Relaxed structures from a DFT study of Cu(cyclo[CH2CH2CHCHCH2CHCHCH]) adsorbed on Cu(111)

They can include metastable forms and reference structures, such as a clean host or a free molecule. Learned potentials proposed many of the starting structures, and made any amorphous part.

A slab (C8Cu65H11), relaxed in rev-vdW-DF2 with the first 32 atoms held:
84
Lattice="10.2041 0 0 -5.102 8.837 0 0 0 25" pbc="T T F"
Cu 1.276 0.736 6
Cu 3.826 0.736 6
Cu 6.378 0.736 6
Cu 8.929 0.736 6
Cu 0 2.946 6
Cu 2.551 2.946 6
Cu 5.102 2.946 6
Cu 7.653 2.946 6
Cu -1.276 5.155 6
Cu 1.275 5.155 6
Cu 3.826 5.155 6
Cu 6.378 5.155 6
Cu -2.551 7.364 6
Cu 0 7.364 6
Cu 2.551 7.364 6
Cu 5.102 7.364 6
Cu 0 0 8.083
Cu 2.551 0 8.083
Cu 5.102 0 8.083
Cu 7.653 0 8.083
Cu -1.276 2.209 8.083
Cu 1.275 2.209 8.083
Cu 3.826 2.209 8.083
Cu 6.378 2.209 8.083
Cu -2.551 4.418 8.083
Cu 0 4.418 8.083
Cu 2.551 4.418 8.083
Cu 5.102 4.418 8.083
Cu -3.827 6.628 8.083
Cu -1.276 6.628 8.083
Cu 1.276 6.628 8.083
Cu 3.826 6.628 8.083
Cu -0.039 1.491 10.147
Cu 2.513 1.496 10.136
Cu -1.294 3.697 10.139
Cu 3.784 3.703 10.138
Cu 6.351 3.706 10.131
Cu -2.577 5.902 10.136
Cu -0.022 5.907 10.149
Cu -3.862 8.121 10.145
Cu -1.307 8.107 10.13
Cu 3.787 8.12 10.149
Cu 5.088 1.483 10.167
Cu 7.59 1.48 10.191
Cu 1.262 3.691 10.17
Cu 2.518 5.914 10.156
Cu 5.065 5.908 10.153
Cu 1.237 8.152 10.199
Cu 3.754 0.698 12.137
Cu 5.088 3.027 12.144
Cu 1.222 0.753 12.207
Cu 8.889 0.758 12.198
Cu -0.019 2.961 12.22
Cu 7.641 2.996 12.166
Cu -1.304 5.173 12.213
Cu 1.251 5.161 12.224
Cu 3.785 5.183 12.228
Cu 6.347 5.197 12.203
Cu -2.61 7.362 12.182
Cu -0.041 7.358 12.197
Cu 2.509 7.387 12.216
Cu 5.056 7.387 12.223
Cu 2.558 2.941 12.295
Cu 6.28 0.772 12.568
Cu 4.29 1.918 14.103
H 7.628 0.974 14.478
H -0.269 7.376 14.528
H 6.756 3.115 14.638
H -2.303 8.515 14.717
C 6.567 0.983 14.775
C 6.179 2.33 15.148
C 3.625 0.082 15.316
H 1.833 7.81 15.392
C -0.291 7.999 15.445
C 1.109 8.608 15.627
H 2.378 1.699 15.863
C 3.365 1.24 15.993
C 5.209 2.809 16.014
H 5.111 3.894 16.092
H -0.491 7.287 16.27
H 6.38 0.025 16.689
C 4.326 1.96 16.911
H 4.904 1.26 17.53
H 3.767 2.612 17.595

A slab (C8Cu65H11), relaxed in rev-vdW-DF2 with the first 32 atoms held:
84
Lattice="10.2041 0 0 -5.102 8.837 0 0 0 25" pbc="T T F"
Cu 1.276 0.736 6
Cu 3.826 0.736 6
Cu 6.378 0.736 6
Cu 8.929 0.736 6
Cu 0 2.946 6
Cu 2.551 2.946 6
Cu 5.102 2.946 6
Cu 7.653 2.946 6
Cu -1.276 5.155 6
Cu 1.275 5.155 6
Cu 3.826 5.155 6
Cu 6.378 5.155 6
Cu -2.551 7.364 6
Cu 0 7.364 6
Cu 2.551 7.364 6
Cu 5.102 7.364 6
Cu 0 0 8.083
Cu 2.551 0 8.083
Cu 5.102 0 8.083
Cu 7.653 0 8.083
Cu -1.276 2.209 8.083
Cu 1.275 2.209 8.083
Cu 3.826 2.209 8.083
Cu 6.378 2.209 8.083
Cu -2.551 4.418 8.083
Cu 0 4.418 8.083
Cu 2.551 4.418 8.083
Cu 5.102 4.418 8.083
Cu -3.827 6.628 8.083
Cu -1.276 6.628 8.083
Cu 1.276 6.628 8.083
Cu 3.826 6.628 8.083
Cu 5.07 1.492 10.149
Cu -2.585 5.908 10.144
Cu 5.07 5.905 10.139
Cu -3.859 8.121 10.141
Cu -1.301 8.126 10.139
Cu 1.244 8.124 10.145
Cu 3.795 8.119 10.147
Cu -0.026 1.488 10.163
Cu 2.517 1.489 10.162
Cu 7.621 1.493 10.15
Cu -1.308 3.699 10.154
Cu 1.244 3.698 10.155
Cu 3.797 3.703 10.158
Cu 6.343 3.706 10.162
Cu -0.032 5.91 10.152
Cu 2.522 5.907 10.157
Cu 3.797 0.766 12.224
Cu 6.34 0.761 12.222
Cu 8.883 0.764 12.216
Cu -0.037 2.963 12.223
Cu 2.511 2.963 12.226
Cu 5.06 2.96 12.218
Cu 7.617 2.964 12.217
Cu -1.312 5.177 12.206
Cu 1.237 5.175 12.224
Cu 3.786 5.171 12.22
Cu 6.333 5.163 12.236
Cu -2.557 7.411 12.177
Cu -0.026 7.39 12.205
Cu 2.503 7.389 12.205
Cu 5.044 7.396 12.188
Cu 1.241 0.743 12.252
Cu -3.844 6.723 14.116
H -1.472 5.607 14.743
H 4.139 5.38 14.967
H 3.981 7.727 15.052
H -1.627 7.889 15.295
H 7.249 3.894 15.367
C -2.246 5.88 15.474
C 4.987 5.87 15.454
C 4.844 7.295 15.573
C -2.297 7.199 15.82
H 0.352 0.422 16.1
C 7.218 4.722 16.095
C -4.505 8.197 16.181
H 5.226 4.034 16.53
C 5.743 5.003 16.452
C -3.203 7.826 16.857
H -2.44 4.365 16.99
H -2.724 8.734 17.247
H 5.674 5.464 17.45
H -3.355 7.152 17.713

A slab (C8Cu65H11), relaxed in rev-vdW-DF2 with the first 32 atoms held:
84
Lattice="10.2041 0 0 -5.102 8.837 0 0 0 25" pbc="T T F"
Cu 1.276 0.736 6
Cu 3.826 0.736 6
Cu 6.378 0.736 6
Cu 8.929 0.736 6
Cu 0 2.946 6
Cu 2.551 2.946 6
Cu 5.102 2.946 6
Cu 7.653 2.946 6
Cu -1.276 5.155 6
Cu 1.275 5.155 6
Cu 3.826 5.155 6
Cu 6.378 5.155 6
Cu -2.551 7.364 6
Cu 0 7.364 6
Cu 2.551 7.364 6
Cu 5.102 7.364 6
Cu 0 0 8.083
Cu 2.551 0 8.083
Cu 5.102 0 8.083
Cu 7.653 0 8.083
Cu -1.276 2.209 8.083
Cu 1.275 2.209 8.083
Cu 3.826 2.209 8.083
Cu 6.378 2.209 8.083
Cu -2.551 4.418 8.083
Cu 0 4.418 8.083
Cu 2.551 4.418 8.083
Cu 5.102 4.418 8.083
Cu -3.827 6.628 8.083
Cu -1.276 6.628 8.083
Cu 1.276 6.628 8.083
Cu 3.826 6.628 8.083
Cu -0.034 1.491 10.145
Cu 7.619 1.487 10.136
Cu -1.307 3.702 10.144
Cu 1.246 3.706 10.145
Cu 3.792 3.705 10.146
Cu 6.345 3.701 10.144
Cu 5.067 5.911 10.147
Cu 2.52 1.492 10.151
Cu 5.076 1.488 10.161
Cu -2.578 5.907 10.162
Cu -0.034 5.909 10.161
Cu 2.516 5.91 10.15
Cu -3.858 8.118 10.153
Cu -1.307 8.117 10.155
Cu 1.245 8.124 10.161
Cu 3.791 8.123 10.158
Cu 8.883 0.744 12.221
Cu 1.241 0.757 12.203
Cu 3.789 0.757 12.224
Cu 6.344 0.758 12.236
Cu -0.013 2.985 12.198
Cu 2.519 2.97 12.21
Cu 5.049 2.973 12.203
Cu 7.588 2.98 12.181
Cu -1.31 5.164 12.246
Cu 1.243 5.183 12.226
Cu 3.786 5.179 12.221
Cu 6.329 5.184 12.211
Cu -2.588 7.382 12.223
Cu -0.039 7.384 12.227
Cu 2.509 7.379 12.22
Cu 5.065 7.381 12.211
Cu 8.839 2.281 14.119
H 0.662 0.634 14.759
H 6.348 1.497 14.968
H 6.752 3.815 15.025
H 1.055 2.891 15.3
H 3.912 8.166 15.381
C -0.027 1.089 15.484
C 7.286 1.778 15.456
C 7.486 3.196 15.556
C 0.237 2.385 15.824
C 9.182 0.142 16.107
H -1.658 4.966 16.058
C -1.674 3.878 16.157
C 7.817 0.767 16.462
H 1.983 8.786 16.549
C -0.502 3.218 16.849
H 4.527 8.504 17.002
H 0.175 3.992 17.235
H 7.86 1.24 17.456
H -0.814 2.607 17.709

A slab (C8Cu65H11), relaxed in rev-vdW-DF2 with the first 32 atoms held:
84
Lattice="10.2041 0 0 -5.102 8.837 0 0 0 25" pbc="T T F"
Cu 1.276 0.736 6
Cu 3.826 0.736 6
Cu 6.378 0.736 6
Cu 8.929 0.736 6
Cu 0 2.946 6
Cu 2.551 2.946 6
Cu 5.102 2.946 6
Cu 7.653 2.946 6
Cu -1.276 5.155 6
Cu 1.275 5.155 6
Cu 3.826 5.155 6
Cu 6.378 5.155 6
Cu -2.551 7.364 6
Cu 0 7.364 6
Cu 2.551 7.364 6
Cu 5.102 7.364 6
Cu 0 0 8.083
Cu 2.551 0 8.083
Cu 5.102 0 8.083
Cu 7.653 0 8.083
Cu -1.276 2.209 8.083
Cu 1.275 2.209 8.083
Cu 3.826 2.209 8.083
Cu 6.378 2.209 8.083
Cu -2.551 4.418 8.083
Cu 0 4.418 8.083
Cu 2.551 4.418 8.083
Cu 5.102 4.418 8.083
Cu -3.827 6.628 8.083
Cu -1.276 6.628 8.083
Cu 1.276 6.628 8.083
Cu 3.826 6.628 8.083
Cu -0.034 1.486 10.135
Cu 2.516 1.491 10.146
Cu -1.311 3.702 10.142
Cu 1.243 3.702 10.143
Cu 3.795 3.706 10.146
Cu 6.34 3.705 10.145
Cu -2.587 5.911 10.148
Cu 5.066 5.91 10.15
Cu 5.069 1.492 10.152
Cu 7.626 1.488 10.16
Cu -0.028 5.907 10.162
Cu 2.515 5.908 10.161
Cu -3.863 8.123 10.158
Cu -1.309 8.118 10.153
Cu 1.243 8.117 10.155
Cu 3.795 8.123 10.161
Cu 1.228 0.742 12.222
Cu 3.789 0.757 12.205
Cu 6.338 0.757 12.224
Cu 8.893 0.757 12.233
Cu -0.07 2.983 12.173
Cu 2.532 2.985 12.202
Cu 5.066 2.97 12.21
Cu 7.596 2.973 12.2
Cu -1.327 5.185 12.211
Cu 1.238 5.164 12.249
Cu 3.791 5.182 12.226
Cu 6.334 5.179 12.221
Cu -2.591 7.381 12.213
Cu -0.039 7.382 12.223
Cu 2.51 7.383 12.227
Cu 5.058 7.378 12.22
Cu 1.165 2.279 14.117
H 3.31 0.809 14.783
H 8.932 1.274 14.916
H -1.071 3.616 14.985
H 3.495 3.087 15.344
C -0.37 1.632 15.419
H -3.541 8.182 15.358
C 2.57 1.197 15.496
C -0.296 3.062 15.528
C 2.713 2.509 15.848
C 1.649 0.162 16.094
C 0.674 3.829 16.149
H 0.599 4.915 16.053
C 0.229 0.665 16.43
H 4.67 8.625 16.502
C 1.886 3.269 16.862
H -2.983 8.555 16.993
H 2.486 4.096 17.265
H 0.217 1.134 17.427
H 1.611 2.629 17.713

A slab (C8Cu65H11), relaxed in rev-vdW-DF2 with the first 32 atoms held:
84
Lattice="10.2041 0 0 -5.102 8.837 0 0 0 25" pbc="T T F"
Cu 1.276 0.736 6
Cu 3.826 0.736 6
Cu 6.378 0.736 6
Cu 8.929 0.736 6
Cu 0 2.946 6
Cu 2.551 2.946 6
Cu 5.102 2.946 6
Cu 7.653 2.946 6
Cu -1.276 5.155 6
Cu 1.275 5.155 6
Cu 3.826 5.155 6
Cu 6.378 5.155 6
Cu -2.551 7.364 6
Cu 0 7.364 6
Cu 2.551 7.364 6
Cu 5.102 7.364 6
Cu 0 0 8.083
Cu 2.551 0 8.083
Cu 5.102 0 8.083
Cu 7.653 0 8.083
Cu -1.276 2.209 8.083
Cu 1.275 2.209 8.083
Cu 3.826 2.209 8.083
Cu 6.378 2.209 8.083
Cu -2.551 4.418 8.083
Cu 0 4.418 8.083
Cu 2.551 4.418 8.083
Cu 5.102 4.418 8.083
Cu -3.827 6.628 8.083
Cu -1.276 6.628 8.083
Cu 1.276 6.628 8.083
Cu 3.826 6.628 8.083
Cu 5.067 1.487 10.134
Cu 7.619 1.492 10.146
Cu -1.309 3.705 10.15
Cu 1.236 3.705 10.146
Cu 3.791 3.702 10.141
Cu 6.346 3.702 10.145
Cu 2.514 5.91 10.146
Cu -0.032 1.492 10.151
Cu 2.525 1.488 10.162
Cu -2.587 5.909 10.161
Cu -0.038 5.91 10.15
Cu 5.074 5.907 10.161
Cu -3.859 8.117 10.155
Cu -1.307 8.125 10.163
Cu 1.239 8.121 10.156
Cu 3.793 8.118 10.152
Cu 6.331 0.741 12.212
Cu 1.237 0.758 12.223
Cu 3.795 0.76 12.242
Cu 8.893 0.757 12.204
Cu -0.039 2.969 12.213
Cu 2.491 2.975 12.199
Cu 5.03 2.985 12.171
Cu 7.628 2.98 12.215
Cu -1.313 5.181 12.227
Cu 1.23 5.179 12.221
Cu 3.774 5.186 12.209
Cu 6.34 5.166 12.244
Cu -2.591 7.385 12.227
Cu -0.044 7.378 12.22
Cu 2.512 7.38 12.208
Cu 5.064 7.383 12.223
Cu 6.224 2.255 14.12
H 8.165 0.525 14.775
H 3.671 1.54 14.892
H 4.157 3.838 14.996
H 1.15 8.111 15.321
C 4.608 1.777 15.403
H -1.584 2.756 15.374
C 7.473 0.989 15.49
C 4.855 3.185 15.535
C 7.771 2.269 15.865
C 6.43 0.064 16.068
H 5.962 4.908 16.097
C 5.905 3.82 16.175
C 5.078 0.729 16.401
H -0.785 8.772 16.452
C 7.034 3.107 16.887
H 1.734 8.393 16.964
H 7.727 3.848 17.307
H 5.111 1.179 17.406
H 6.678 2.491 17.725
